Relaxed surfaces of Al5S3As3 (Pc)

Miller indices refer to the conventional cell with roughly a = 6.7 Å, b = 11.7 Å, c = 6.7 Å, beta = 109.5°. A slab's termination, or an adsorbate's site, needn't be the most stable one. Unless it was free, the lattice is the bulk crystal's, which may come from another functional.

A (010) slab (10 Al, 6 As and 6 S atoms), relaxed in r2SCAN+rVV10:
22
Lattice="6.691 0 0 -2.1715 6.389 0 0 0 23.7656" pbc="T T F"
S 1.192 3.888 6.946
S 5.639 0.804 7.003
Al -0.673 2.895 7.389
Al -0.008 0.099 8.822
Al 2.18 3.159 8.786
As 4.455 4.038 8.82
S 2.189 0.837 8.905
Al 3.216 0.087 10.821
As 1.107 4.047 10.81
As 5.524 0.838 10.865
Al 5.507 3.269 10.903
Al 6.561 0.087 12.944
As 2.178 0.838 12.901
Al 2.162 3.269 12.863
As 4.453 4.047 12.955
Al 3.338 0.099 14.943
S 5.535 0.837 14.86
As 1.11 4.038 14.946
Al 5.525 3.159 14.979
Al 2.673 2.895 16.376
S 2.293 0.804 16.762
S 4.537 3.888 16.819
